Relaxed point defects in SnHf3O8 (P1)

Each is one defect in a periodic cell, named by the atoms that it adds and removes. Nearby atoms may have rearranged, and its site needn't be the most stable one. Unless it was free, the lattice is the bulk crystal's, which may come from another functional.

One Hf vacancy (Hf20O56Sn7, charge -4), loosely relaxed in r2SCAN:
83
Lattice="5.9583 -5.1456 -5.2393 10.1954 4.9527 0.1255 3.6232 -0.1003 10.7598" pbc="T T T"
O 8.026 -3.68 -4.592
Hf 9.737 -2.46 -4.058
Sn 12.051 -0.092 -3.47
O 8.41 -1.345 -3.244
O 13.772 -1.139 -3.143
O 5.388 -3.939 -2.924
O 11.093 -1.657 -2.531
O 5.693 -1.423 -2.355
O 7.746 -4.252 -1.812
O 12.851 0.772 -1.735
Hf 14.514 -0.362 -1.317
Hf 6.626 -2.77 -1.009
Hf 11.542 2.133 -1.008
Hf 11.581 -2.788 -0.936
O 2.968 -1.587 -0.607
O 13.274 -1.724 -0.474
O 8.08 -1.685 -0.415
O 4.769 1.388 -0.318
O 9.963 -3.848 -0.194
O 15.085 1.248 -0.171
O 10.083 1.323 0.029
O 5.346 -1.157 0.297
O 10.411 3.908 0.32
O 15.628 -1.343 0.424
O 10.656 -1.476 0.49
O 7.263 -3.686 0.835
O 12.459 1.329 0.841
O 7.171 1.523 0.856
Hf 8.957 -2.443 1.179
Hf 8.954 2.546 1.212
Hf 14.064 2.484 1.265
Sn 11.244 -0.018 1.735
Sn 1.053 0.071 1.673
Sn 6.146 0.034 1.774
Sn 16.428 -0.166 1.899
O 2.637 -1.146 2.079
O 12.897 -1.214 2.209
O 7.75 -1.139 2.204
O 4.446 1.055 2.41
O 9.753 -3.984 2.558
O 14.827 0.985 2.572
O 9.651 1.077 2.597
O 5 -1.456 2.973
O 10.106 3.584 3.002
O 15.252 -1.591 3.075
O 10.101 -1.439 3.098
O 12.038 0.799 3.523
O 6.845 0.861 3.545
O 17.159 0.697 3.666
Hf 3.463 -0.275 3.875
Hf 13.701 -0.386 3.988
Hf 8.56 -0.298 3.996
Hf 18.868 -0.43 4.126
Hf 5.768 -2.856 4.344
Hf 10.89 -2.884 4.383
Hf 10.832 2.164 4.37
O 12.486 -1.723 4.867
O 7.32 -1.644 4.859
O 12.393 3.373 4.882
O 9.181 -3.737 5.115
O 9.129 1.326 5.101
O 14.228 1.265 5.115
O 4.587 -1.234 5.641
O 14.835 -1.254 5.703
O 9.692 -1.237 5.746
O 6.456 1.404 6.127
O 11.585 1.322 6.178
O 16.709 1.277 6.276
Hf 8.213 -2.525 6.616
Hf 8.122 2.522 6.564
Hf 13.276 2.447 6.659
Sn 5.372 0.002 7.091
Sn 10.6 -0.112 7.289
O 6.957 -1.212 7.516
O 12.09 3.837 7.564
O 8.804 0.985 7.777
O 14.258 1.158 7.859
O 14.424 3.575 8.474
O 6.15 0.861 8.828
O 11.183 0.939 8.868
Hf 7.814 -0.317 9.295
Hf 10.094 2.211 9.75
O 11.692 3.374 10.24

One Hf vacancy (Hf20O56Sn7, charge -3, atomic moments summing to 0.9 μB), loosely relaxed in r2SCAN:
83
Lattice="5.9583 -5.1456 -5.2393 10.1954 4.9527 0.1255 3.6232 -0.1003 10.7598" pbc="T T T"
O 8.059 -3.684 -4.578
Hf 9.769 -2.49 -4.034
Sn 12.055 -0.084 -3.476
O 13.759 -1.15 -3.134
O 8.195 -1.633 -2.97
O 5.432 -3.925 -2.937
O 11.027 -1.627 -2.522
O 5.619 -1.409 -2.356
O 7.75 -4.305 -1.807
O 12.872 0.795 -1.763
Hf 14.517 -0.361 -1.321
Hf 6.632 -2.784 -1.133
Hf 11.552 2.135 -1.013
Hf 11.592 -2.788 -0.943
O 2.952 -1.575 -0.603
O 13.266 -1.702 -0.458
O 8.077 -1.606 -0.452
O 4.744 1.432 -0.305
O 9.952 -3.822 -0.225
O 15.129 1.272 -0.218
O 10.117 1.308 0.062
O 5.344 -1.124 0.273
O 10.408 3.899 0.313
O 15.625 -1.331 0.426
O 10.649 -1.479 0.489
O 7.277 -3.619 0.788
O 12.51 1.295 0.811
O 7.166 1.527 0.839
Hf 9.01 -2.476 1.222
Hf 8.948 2.545 1.212
Hf 14.089 2.487 1.244
Sn 1.069 0.046 1.66
Sn 11.25 0 1.718
Sn 6.156 0.03 1.759
Sn 16.446 -0.129 1.868
O 2.652 -1.167 2.078
O 7.772 -1.135 2.152
O 12.857 -1.254 2.269
O 4.461 1.054 2.406
O 9.731 -3.996 2.518
O 14.833 0.987 2.556
O 9.651 1.073 2.605
O 5.021 -1.454 2.958
O 10.102 3.577 2.998
O 15.247 -1.572 3.08
O 10.084 -1.46 3.098
O 12.042 0.807 3.509
O 6.857 0.868 3.527
O 17.181 0.718 3.635
Hf 3.472 -0.297 3.875
Hf 13.698 -0.383 4.005
Hf 8.561 -0.283 3.983
Hf 18.869 -0.428 4.118
Hf 5.779 -2.855 4.327
Hf 10.901 -2.845 4.42
Hf 10.83 2.154 4.373
O 7.337 -1.64 4.848
O 12.394 3.351 4.887
O 12.438 -1.628 5.027
O 9.204 -3.73 5.105
O 9.13 1.32 5.119
O 14.244 1.266 5.11
O 4.586 -1.223 5.627
O 14.837 -1.264 5.719
O 9.714 -1.245 5.769
O 6.452 1.409 6.114
O 11.608 1.265 6.189
O 16.72 1.272 6.26
Hf 8.198 -2.522 6.616
Hf 8.119 2.536 6.577
Hf 13.28 2.449 6.658
Sn 5.373 0.007 7.086
Sn 10.579 -0.131 7.308
O 6.942 -1.196 7.513
O 12.082 3.842 7.548
O 8.81 1.007 7.808
O 14.249 1.149 7.859
O 14.42 3.575 8.463
O 6.131 0.9 8.828
O 11.193 0.9 8.878
Hf 7.783 -0.296 9.308
Hf 10.094 2.21 9.73
O 11.698 3.365 10.224

One Sn vacancy (Hf21O56Sn6, charge -4), loosely relaxed in r2SCAN:
83
Lattice="5.9583 -5.1456 -5.2393 10.1954 4.9527 0.1255 3.6232 -0.1003 10.7598" pbc="T T T"
O 8.062 -3.495 -4.535
Hf 9.677 -2.535 -4.117
Sn 12.014 -0.033 -3.496
O 13.631 -1.175 -3.153
O 8.567 -1.077 -3.214
O 5.139 -3.765 -2.663
O 5.819 -1.341 -2.384
O 10.881 -1.48 -2.282
O 7.769 -4.134 -1.764
O 12.702 0.741 -1.704
Hf 9.334 -0.331 -1.379
Hf 14.502 -0.346 -1.364
Hf 6.498 -2.886 -1.08
Hf 11.668 -2.906 -0.957
Hf 11.521 2.226 -0.923
O 3.026 -1.641 -0.643
O 8.108 -1.648 -0.525
O 13.26 -1.733 -0.445
O 4.762 1.392 -0.338
O 10.01 -3.8 -0.206
O 9.878 1.209 -0.183
O 15.116 1.111 -0.009
O 10.358 3.686 0.126
O 5.342 -1.169 0.265
O 10.522 -1.308 0.359
O 15.661 -1.382 0.461
O 7.191 1.489 0.804
O 7.284 -3.614 0.856
O 12.32 1.364 0.864
Hf 9.012 -2.564 1.232
Hf 8.993 2.663 1.235
Hf 14.026 2.515 1.314
Sn 11.293 -0.085 1.828
Sn 6.197 -0.005 1.754
Sn 16.412 -0.106 1.9
O 7.849 -1.138 2.122
O 2.674 -1.274 2.171
O 12.946 -1.204 2.205
O 4.581 1.148 2.414
O 9.741 -4.068 2.521
O 9.702 1.042 2.499
O 14.804 1.02 2.643
O 5.119 -1.411 2.926
O 10.164 -1.535 3.04
O 15.262 -1.556 3.109
O 9.875 3.484 3.052
O 6.955 0.852 3.508
O 12.048 0.792 3.585
Hf 3.293 -0.223 3.718
O 17.157 0.711 3.685
Hf 8.633 -0.347 3.946
Hf 13.738 -0.357 4.029
Hf 5.773 -2.795 4.328
Hf 10.823 2.234 4.325
Hf 10.94 -2.964 4.517
O 12.499 -1.672 4.85
O 7.369 -1.64 4.806
O 12.389 3.404 4.925
O 9.158 -3.791 5.126
O 9.174 1.263 5.11
O 14.268 1.243 5.203
O 4.621 -1.226 5.597
O 9.755 -1.287 5.705
O 14.852 -1.308 5.765
O 6.455 1.441 6.141
O 11.57 1.392 6.211
O 16.671 1.351 6.325
Hf 8.171 2.564 6.544
Hf 8.269 -2.607 6.635
Hf 13.287 2.517 6.631
Sn 5.417 -0.033 7.066
Sn 10.543 -0.06 7.164
O 7.078 -1.147 7.469
O 12.07 3.844 7.58
O 8.923 1.078 7.843
O 14.011 1.005 7.941
O 14.469 3.492 8.343
O 6.152 0.801 8.847
O 11.289 0.792 8.934
Hf 7.845 -0.347 9.291
Hf 12.932 4.657 9.375
Hf 10.087 2.19 9.736
O 11.593 3.406 10.24

One Sn vacancy (Hf21O56Sn6, charge -3, atomic moments summing to 0.8 μB), loosely relaxed in r2SCAN:
83
Lattice="5.9583 -5.1456 -5.2393 10.1954 4.9527 0.1255 3.6232 -0.1003 10.7598" pbc="T T T"
O 8.051 -3.482 -4.475
Hf 9.688 -2.518 -4.098
Sn 12.015 -0.032 -3.494
O 8.554 -1.063 -3.214
O 13.643 -1.167 -3.15
O 5.242 -3.761 -2.637
O 5.791 -1.313 -2.373
O 10.868 -1.486 -2.291
O 7.83 -4.092 -1.771
O 12.732 0.757 -1.717
Hf 14.499 -0.356 -1.36
Hf 9.318 -0.33 -1.384
Hf 11.665 -2.913 -0.972
Hf 6.392 -2.805 -1.049
Hf 11.517 2.219 -0.938
O 3.019 -1.633 -0.631
O 8.082 -1.661 -0.539
O 13.253 -1.738 -0.458
O 9.965 -3.804 -0.253
O 4.766 1.386 -0.317
O 9.882 1.203 -0.186
O 15.071 1.137 -0.013
O 10.364 3.677 0.115
O 5.347 -1.196 0.267
O 15.649 -1.375 0.45
O 10.501 -1.325 0.362
O 7.296 -3.681 0.75
O 7.199 1.489 0.799
O 12.298 1.378 0.877
Hf 9.003 -2.572 1.227
Hf 8.995 2.66 1.233
Hf 13.986 2.511 1.319
Sn 6.209 0 1.738
Sn 11.281 -0.096 1.831
Sn 16.419 -0.122 1.897
O 7.822 -1.18 2.124
O 2.683 -1.201 2.18
O 12.94 -1.199 2.201
O 4.599 1.138 2.418
O 9.734 -4.07 2.501
O 9.693 1.034 2.505
O 14.82 1.028 2.637
O 5.117 -1.412 2.945
O 9.888 3.485 3.043
O 10.155 -1.544 3.052
O 15.261 -1.549 3.107
O 6.953 0.837 3.507
O 17.188 0.729 3.647
O 12.049 0.796 3.581
Hf 3.445 -0.319 3.764
Hf 8.63 -0.35 3.949
Hf 13.735 -0.356 4.027
Hf 5.8 -2.822 4.332
Hf 10.817 2.226 4.331
Hf 10.941 -2.951 4.549
O 7.377 -1.65 4.82
O 12.512 -1.68 4.859
O 12.4 3.404 4.907
O 9.165 -3.801 5.143
O 9.169 1.257 5.117
O 14.281 1.244 5.2
O 4.623 -1.221 5.582
O 9.751 -1.288 5.718
O 14.857 -1.309 5.769
O 6.425 1.446 6.132
O 11.572 1.399 6.209
O 16.694 1.335 6.321
Hf 8.158 2.565 6.54
Hf 8.275 -2.599 6.638
Hf 13.286 2.507 6.632
Sn 5.414 -0.034 7.073
Sn 10.534 -0.04 7.164
O 7.07 -1.147 7.472
O 12.073 3.832 7.575
O 8.908 1.09 7.847
O 14.018 1.003 7.945
O 14.472 3.489 8.332
O 6.133 0.808 8.862
O 11.281 0.798 8.935
Hf 7.817 -0.32 9.297
Hf 12.941 4.654 9.366
Hf 10.085 2.2 9.739
O 11.598 3.416 10.238

One interstitial O atom (Hf21O57Sn7, charge -2), loosely relaxed in r2SCAN:
85
Lattice="5.9583 -5.1456 -5.2393 10.1954 4.9527 0.1255 3.6232 -0.1003 10.7598" pbc="T T T"
O 7.997 -3.594 -4.492
Hf 9.759 -2.51 -4.105
Sn 12.078 -0.129 -3.475
O 8.52 -1.066 -3.267
O 5.279 -4.111 -2.99
O 13.636 -1.325 -3.031
O 5.629 -1.661 -2.486
O 10.804 -1.474 -2.298
O 7.687 -4.246 -1.767
O 12.883 0.793 -1.744
Hf 4.313 -0.248 -1.479
Hf 9.119 -0.086 -1.507
O 6.921 0.139 -1.459
Hf 14.519 -0.382 -1.296
Hf 6.605 -2.74 -0.957
Hf 11.627 2.181 -0.986
Hf 11.602 -2.858 -0.933
O 3.029 -1.58 -0.586
O 8.291 -1.724 -0.519
O 13.228 -1.708 -0.433
O 4.781 1.387 -0.305
O 9.969 -3.853 -0.176
O 9.952 1.265 -0.183
O 15.098 1.235 -0.144
O 5.378 -1.22 0.313
O 10.462 3.805 0.341
O 10.595 -1.365 0.437
O 15.615 -1.329 0.428
O 7.264 1.448 0.788
O 7.263 -3.57 0.87
O 12.362 1.372 0.865
Hf 9.033 -2.516 1.277
Hf 14.051 2.491 1.302
Hf 8.96 2.577 1.251
Sn 1.034 0.061 1.686
Sn 11.326 -0.098 1.819
Sn 6.156 0.025 1.752
Sn 16.409 -0.111 1.898
O 2.643 -1.105 2.099
O 7.791 -1.134 2.137
O 12.936 -1.268 2.253
O 4.526 1.135 2.438
O 9.718 1.046 2.517
O 9.812 -4.005 2.569
O 14.79 0.987 2.611
O 4.976 -1.441 2.979
O 10.066 3.552 2.994
O 15.314 -1.614 3.105
O 10.115 -1.507 3.066
O 12.086 0.748 3.544
O 6.877 0.855 3.507
O 17.136 0.72 3.685
Hf 3.428 -0.312 3.939
Hf 13.761 -0.445 4.046
Hf 8.547 -0.346 3.962
Hf 18.834 -0.455 4.104
Hf 10.831 2.114 4.314
Hf 5.691 -2.855 4.382
Hf 10.923 -2.947 4.376
O 7.304 -1.678 4.833
O 12.492 -1.753 4.89
O 12.38 3.302 4.892
O 9.09 1.302 5.038
O 9.219 -3.81 5.112
O 14.205 1.175 5.227
O 4.561 -1.275 5.658
O 9.674 -1.293 5.681
O 14.877 -1.365 5.782
O 11.458 1.252 6.085
O 6.42 1.415 6.133
O 16.681 1.243 6.289
Hf 8.133 2.533 6.525
Hf 8.189 -2.612 6.594
Hf 13.087 2.35 6.791
Sn 5.396 -0.07 7.099
Sn 10.443 -0.136 7.174
O 6.992 -1.226 7.508
O 12.156 4.035 7.46
O 8.833 1.003 7.744
O 14.217 0.969 7.961
O 11.949 1.637 8.454
O 14.414 3.501 8.48
O 6.19 0.788 8.872
Hf 10.246 2.073 9.655
O 11.663 3.425 10.315

One interstitial O atom (Hf21O57Sn7, charge -1, atomic moments summing to 0.9 μB), loosely relaxed in r2SCAN:
85
Lattice="5.9583 -5.1456 -5.2393 10.1954 4.9527 0.1255 3.6232 -0.1003 10.7598" pbc="T T T"
O 8.004 -3.602 -4.499
Hf 9.748 -2.515 -4.102
Sn 12.083 -0.119 -3.493
O 8.549 -1.059 -3.261
O 13.648 -1.298 -3.028
O 5.352 -4.024 -2.901
O 5.667 -1.552 -2.448
O 10.826 -1.495 -2.309
O 7.72 -4.28 -1.777
O 12.865 0.787 -1.743
O 7.146 0.264 -1.541
Hf 9.244 -0.195 -1.438
Hf 14.495 -0.403 -1.285
Hf 6.551 -2.834 -1.01
Hf 11.625 2.181 -0.978
Hf 11.619 -2.889 -0.944
O 8.214 -1.759 -0.559
O 3.01 -1.58 -0.583
O 13.221 -1.727 -0.424
O 4.791 1.375 -0.319
O 9.975 -3.854 -0.184
O 9.955 1.279 -0.169
O 15.063 1.213 -0.129
O 5.384 -1.209 0.274
O 10.455 3.812 0.34
O 15.61 -1.351 0.432
O 10.506 -1.292 0.359
O 7.248 -3.611 0.841
O 7.248 1.466 0.805
O 12.359 1.373 0.873
Hf 8.993 -2.537 1.244
Hf 14.056 2.486 1.301
Hf 8.959 2.58 1.259
Sn 6.153 0.013 1.741
Sn 1.043 0.053 1.682
Sn 11.302 -0.094 1.806
Sn 16.402 -0.13 1.901
O 2.65 -1.116 2.093
O 7.782 -1.146 2.121
O 12.913 -1.263 2.237
O 4.533 1.126 2.432
O 9.7 1.051 2.528
O 9.777 -4.017 2.558
O 14.791 0.984 2.612
O 10.116 -1.515 3.029
O 4.99 -1.448 2.967
O 10.062 3.558 2.999
O 15.284 -1.605 3.108
O 6.884 0.839 3.506
O 12.057 0.743 3.559
O 17.149 0.724 3.667
Hf 3.438 -0.319 3.923
Hf 8.555 -0.349 3.943
Hf 13.732 -0.429 4.032
Hf 18.838 -0.449 4.111
Hf 10.822 2.124 4.335
Hf 5.715 -2.862 4.366
Hf 10.903 -2.931 4.378
O 7.318 -1.679 4.832
O 12.49 -1.757 4.891
O 12.392 3.295 4.893
O 9.217 -3.816 5.134
O 9.101 1.274 5.066
O 14.225 1.172 5.223
O 4.557 -1.283 5.658
O 9.696 -1.32 5.663
O 14.885 -1.379 5.775
O 11.487 1.279 6.138
O 6.405 1.419 6.139
O 16.702 1.248 6.289
Hf 8.13 2.52 6.547
Hf 8.194 -2.593 6.6
Hf 13.148 2.374 6.749
Sn 10.458 -0.153 7.138
Sn 5.377 -0.063 7.094
O 6.983 -1.223 7.504
O 12.127 3.973 7.488
O 8.864 0.994 7.766
O 14.191 0.954 7.952
O 14.401 3.486 8.468
O 11.929 1.681 8.588
O 6.161 0.796 8.863
Hf 7.868 -0.338 9.281
Hf 10.2 2.165 9.721
O 11.638 3.484 10.354

One interstitial Hf atom (Hf22O56Sn7, charge +4), loosely relaxed in r2SCAN:
85
Lattice="5.9583 -5.1456 -5.2393 10.1954 4.9527 0.1255 3.6232 -0.1003 10.7598" pbc="T T T"
O 8.011 -3.595 -4.412
Hf 9.769 -2.453 -4.075
Sn 12.117 -0.106 -3.501
O 8.506 -1.164 -3.132
O 13.726 -1.237 -3.107
O 5.44 -3.901 -2.855
O 5.724 -1.392 -2.413
O 10.885 -1.532 -2.324
O 12.842 0.783 -1.762
O 7.743 -4.357 -1.579
Hf 9.353 -0.302 -1.394
Hf 14.498 -0.386 -1.316
Hf 6.502 -2.744 -1.084
Hf 11.606 2.191 -0.999
Hf 11.721 -2.879 -0.949
O 2.995 -1.582 -0.637
O 13.266 -1.717 -0.429
O 8.112 -1.619 -0.448
O 9.902 -3.802 -0.348
O 4.742 1.414 -0.33
O 15.083 1.229 -0.159
O 9.917 1.311 -0.245
O 5.394 -1.175 0.193
O 10.552 -1.223 0.34
O 10.434 3.855 0.308
O 15.631 -1.316 0.453
O 12.337 1.399 0.845
O 7.237 1.492 0.754
O 7.158 -3.58 0.925
Hf 14.063 2.451 1.178
Hf 8.969 2.559 1.196
Hf 9.095 -2.284 1.291
Sn 6.277 -0.001 1.622
Sn 1.008 0.054 1.699
Sn 11.344 -0.035 1.841
O 2.677 -1.086 1.972
Sn 16.146 -0.156 2.048
O 9.524 -4.166 2.18
O 7.82 -1.123 2.188
O 12.898 -1.243 2.273
O 4.62 1.106 2.298
O 9.697 1.053 2.524
O 14.639 1.008 2.629
O 5.146 -1.54 2.808
O 10.138 -1.568 3.035
O 10.101 3.589 2.996
O 15.196 -1.594 3.143
Hf 3.747 -0.283 3.408
O 6.88 0.819 3.486
O 12.019 0.773 3.627
O 17.104 0.654 3.672
Hf 8.592 -0.304 3.986
Hf 18.853 -0.467 4.119
Hf 13.677 -0.376 4.083
Hf 5.823 -2.859 4.368
Hf 10.808 2.175 4.365
Hf 10.936 -2.838 4.543
O 12.465 3.382 4.802
O 7.331 -1.63 4.855
O 12.475 -1.666 5.012
O 9.196 -3.778 5.07
O 9.129 1.308 5.118
O 14.286 1.247 5.222
O 4.45 -1.106 5.616
O 9.734 -1.267 5.697
Hf 2.483 0.128 5.74
O 14.888 -1.321 5.773
O 6.375 1.457 6.141
O 11.576 1.375 6.216
O 16.705 1.314 6.307
Hf 8.228 -2.532 6.601
Hf 8.112 2.523 6.581
Hf 13.321 2.267 6.688
Sn 5.422 -0.043 7.11
Sn 10.529 -0.085 7.185
O 12.051 3.905 7.402
O 7.02 -1.167 7.497
O 8.911 1.051 7.853
O 14.109 0.912 7.959
O 14.382 3.478 8.389
O 6.019 0.847 8.864
O 11.316 0.791 8.902
Hf 7.811 -0.292 9.285
Hf 10.083 2.165 9.712
O 11.679 3.359 10.175

One interstitial Hf atom (Hf22O56Sn7, charge +3, atomic moments summing to 0.9 μB), loosely relaxed in r2SCAN:
85
Lattice="5.9583 -5.1456 -5.2393 10.1954 4.9527 0.1255 3.6232 -0.1003 10.7598" pbc="T T T"
O 8.004 -3.589 -4.417
Hf 9.772 -2.465 -4.067
Sn 12.109 -0.095 -3.505
O 8.51 -1.168 -3.131
O 13.713 -1.238 -3.107
O 5.428 -3.91 -2.864
O 5.728 -1.404 -2.415
O 10.886 -1.515 -2.325
O 12.835 0.784 -1.762
O 7.733 -4.346 -1.599
Hf 9.353 -0.296 -1.394
Hf 14.494 -0.387 -1.314
Hf 6.505 -2.758 -1.063
Hf 11.713 -2.883 -0.96
Hf 11.603 2.195 -0.998
O 2.994 -1.583 -0.644
O 8.112 -1.611 -0.455
O 13.263 -1.712 -0.427
O 9.928 -3.725 -0.318
O 4.735 1.414 -0.333
O 15.068 1.23 -0.162
O 9.908 1.324 -0.249
O 5.387 -1.169 0.183
O 10.548 -1.193 0.34
O 10.424 3.855 0.31
O 15.63 -1.321 0.45
O 12.334 1.407 0.846
O 7.226 1.479 0.757
O 7.138 -3.565 0.919
Hf 14.065 2.47 1.196
Hf 8.957 2.557 1.2
Hf 9.098 -2.294 1.278
Sn 6.252 -0.009 1.65
Sn 1.015 0.049 1.703
Sn 11.352 -0.033 1.843
O 2.675 -1.082 1.952
Sn 16.175 -0.142 2.032
O 9.537 -4.164 2.206
O 7.828 -1.115 2.176
O 12.904 -1.248 2.271
O 4.634 1.126 2.322
O 9.702 1.055 2.521
O 14.644 1 2.627
O 5.16 -1.543 2.8
O 10.143 -1.57 3.024
O 10.091 3.585 2.996
O 15.212 -1.589 3.137
Hf 3.707 -0.285 3.476
O 6.907 0.832 3.489
O 12.018 0.756 3.632
O 17.101 0.66 3.681
Hf 8.592 -0.307 3.976
Hf 18.848 -0.464 4.11
Hf 13.688 -0.383 4.078
Hf 5.804 -2.839 4.353
Hf 10.814 2.172 4.367
Hf 10.938 -2.841 4.532
O 7.333 -1.633 4.848
O 12.463 3.316 4.809
O 12.48 -1.672 5.007
O 9.197 -3.779 5.065
O 9.13 1.297 5.121
O 14.291 1.231 5.228
O 4.475 -1.111 5.61
O 9.736 -1.276 5.693
Hf 2.512 0.132 5.722
O 14.889 -1.329 5.775
O 6.391 1.453 6.14
O 11.566 1.344 6.218
O 16.707 1.315 6.305
Hf 8.223 -2.539 6.595
Hf 8.121 2.526 6.575
Hf 13.296 2.281 6.673
Sn 5.428 -0.037 7.112
Sn 10.526 -0.099 7.189
O 12.044 3.884 7.412
O 7.025 -1.168 7.494
O 8.912 1.048 7.856
O 14.101 0.924 7.958
O 14.386 3.482 8.388
O 6.031 0.847 8.866
O 11.311 0.788 8.904
Hf 7.817 -0.299 9.284
Hf 10.082 2.162 9.716
O 11.673 3.359 10.179

One interstitial Sn atom (Hf21O56Sn8, charge +4), loosely relaxed in r2SCAN:
85
Lattice="5.9583 -5.1456 -5.2393 10.1954 4.9527 0.1255 3.6232 -0.1003 10.7598" pbc="T T T"
O 8.009 -3.687 -4.479
Hf 9.817 -2.256 -4.055
Sn 12.094 -0.017 -3.487
O 13.647 -1.228 -3.056
O 8.519 -1.15 -3.129
O 5.251 -3.921 -2.829
O 5.809 -1.47 -2.489
O 10.876 -1.526 -2.313
O 7.693 -4.266 -1.82
O 12.797 0.841 -1.728
Hf 9.341 -0.29 -1.348
Hf 14.44 -0.35 -1.265
Hf 6.568 -2.836 -1.011
Hf 11.555 2.219 -0.966
Hf 11.701 -2.814 -0.83
O 3.011 -1.427 -0.659
O 8.067 -1.61 -0.479
O 4.657 1.36 -0.435
O 13.224 -1.628 -0.344
O 9.974 -3.773 -0.247
O 9.894 1.321 -0.218
O 15.029 1.29 -0.125
O 10.483 -1.255 0.352
O 15.627 -1.294 0.436
O 5.238 -1.111 0.389
O 10.413 3.808 0.359
Sn 3.462 0.06 0.641
O 7.258 -3.641 0.816
O 7.13 1.452 0.806
O 12.346 1.38 0.856
Hf 8.979 -2.535 1.25
Hf 8.865 2.535 1.254
Hf 14.081 2.214 1.393
Sn 11.285 -0.072 1.836
Sn 0.778 0.046 1.781
Sn 6.255 -0.045 1.84
Sn 16.512 -0.208 1.921
O 2.601 -1.108 2.028
O 7.817 -1.186 2.197
O 4.403 1.037 2.2
O 12.892 -1.232 2.285
O 9.735 -4.005 2.549
O 9.673 1.056 2.52
O 14.882 0.91 2.64
O 4.953 -1.454 2.977
O 10.142 -1.487 3.017
O 10 3.575 3.039
O 15.259 -1.615 3.112
O 12.099 0.841 3.533
O 6.848 0.873 3.547
O 17.224 0.688 3.658
Hf 13.726 -0.392 4.039
Hf 3.448 -0.28 3.96
Hf 8.613 -0.298 3.98
Hf 5.807 -2.863 4.318
Hf 10.9 -2.859 4.325
Hf 10.841 2.18 4.372
O 7.39 -1.682 4.784
O 12.399 3.387 4.891
O 12.472 -1.693 4.982
O 9.139 1.327 5.104
O 9.297 -3.826 5.165
O 14.297 1.223 5.186
O 9.77 -1.271 5.641
O 4.59 -1.199 5.615
O 14.911 -1.309 5.773
O 11.619 1.363 6.167
O 6.433 1.482 6.181
O 16.733 1.292 6.266
Hf 8.247 -2.574 6.501
Hf 13.329 2.448 6.639
Hf 8.174 2.611 6.579
Sn 10.612 -0.081 7.085
Sn 5.347 0.012 7.065
O 7.001 -1.171 7.337
O 12.126 3.781 7.586
O 8.986 1.046 7.736
O 14.071 0.967 7.958
O 14.473 3.519 8.428
Hf 7.952 -0.303 8.818
O 6.169 0.843 8.824
O 11.279 0.758 8.906
Hf 12.915 4.668 9.359
Hf 10.133 2.173 9.717
O 11.668 3.337 10.248

One interstitial Sn atom (Hf21O56Sn8, charge +2), loosely relaxed in r2SCAN:
85
Lattice="5.9583 -5.1456 -5.2393 10.1954 4.9527 0.1255 3.6232 -0.1003 10.7598" pbc="T T T"
O 8.086 -3.376 -4.47
Hf 9.828 -2.437 -4.08
Sn 12.055 -0.059 -3.509
O 8.607 -1.08 -3.224
Sn 6.483 -4.909 -3.068
O 13.72 -1.145 -3.125
O 5.004 -3.706 -2.537
O 5.883 -1.401 -2.413
O 10.905 -1.498 -2.304
O 7.64 0.839 -1.8
O 7.642 -4.223 -1.578
O 12.662 0.644 -1.645
Hf 9.321 -0.36 -1.383
Hf 14.321 -0.398 -1.137
Hf 11.422 2.067 -1.064
Hf 11.589 -2.902 -0.887
Hf 6.466 -2.755 -0.829
O 3.011 -1.633 -0.7
O 8.107 -1.658 -0.478
O 13.192 -1.793 -0.369
O 4.75 1.329 -0.294
O 9.842 1.188 -0.178
O 9.919 -3.811 -0.15
O 10.418 3.633 0.006
O 15.03 1.139 0.066
Sn 1.977 -0.181 0.222
O 5.335 -1.218 0.269
O 10.499 -1.296 0.366
O 15.596 -1.361 0.504
O 7.132 1.495 0.846
O 12.284 1.464 0.882
O 7.212 -3.543 0.979
Hf 8.839 2.53 1.212
Hf 8.982 -2.503 1.303
Hf 14.083 2.376 1.402
Sn 6.122 -0.002 1.792
Sn 11.272 -0.031 1.816
Sn 16.407 -0.148 1.94
O 2.842 -0.977 1.952
O 7.789 -1.084 2.139
O 12.916 -1.163 2.214
O 9.67 1.11 2.543
O 4.529 1.16 2.477
O 9.783 -3.98 2.612
O 14.824 1.001 2.711
O 5.043 -1.449 2.966
O 10.101 -1.443 3.016
O 15.24 -1.585 3.119
O 9.883 3.558 3.181
O 12.038 0.807 3.584
O 6.862 0.85 3.567
O 17.15 0.669 3.739
Hf 3.453 -0.236 3.873
Hf 13.723 -0.357 4.034
Hf 8.545 -0.267 3.952
Hf 18.833 -0.465 4.067
Hf 5.761 -2.833 4.354
Hf 10.839 -2.736 4.411
Hf 10.804 2.157 4.425
O 7.381 -1.674 4.819
O 12.428 3.34 4.81
O 12.517 -1.696 4.854
O 9.241 -3.83 5.196
O 9.118 1.265 5.18
O 14.281 1.209 5.252
O 4.61 -1.19 5.575
O 9.772 -1.278 5.673
O 14.912 -1.335 5.755
O 11.567 1.408 6.236
O 6.376 1.47 6.267
O 16.667 1.379 6.374
Hf 8.195 -2.503 6.573
Hf 13.307 2.494 6.612
Hf 8.136 2.551 6.622
Sn 5.374 -0.034 7.11
Sn 10.589 -0.08 7.155
O 7.096 -1.067 7.47
O 12.105 3.882 7.513
O 8.933 1.052 7.89
O 14.043 0.995 7.972
O 14.468 3.478 8.305
O 6.03 0.665 9.124
Hf 8.038 -0.339 9.187
Hf 10.075 2.182 9.717
O 11.645 3.333 10.211
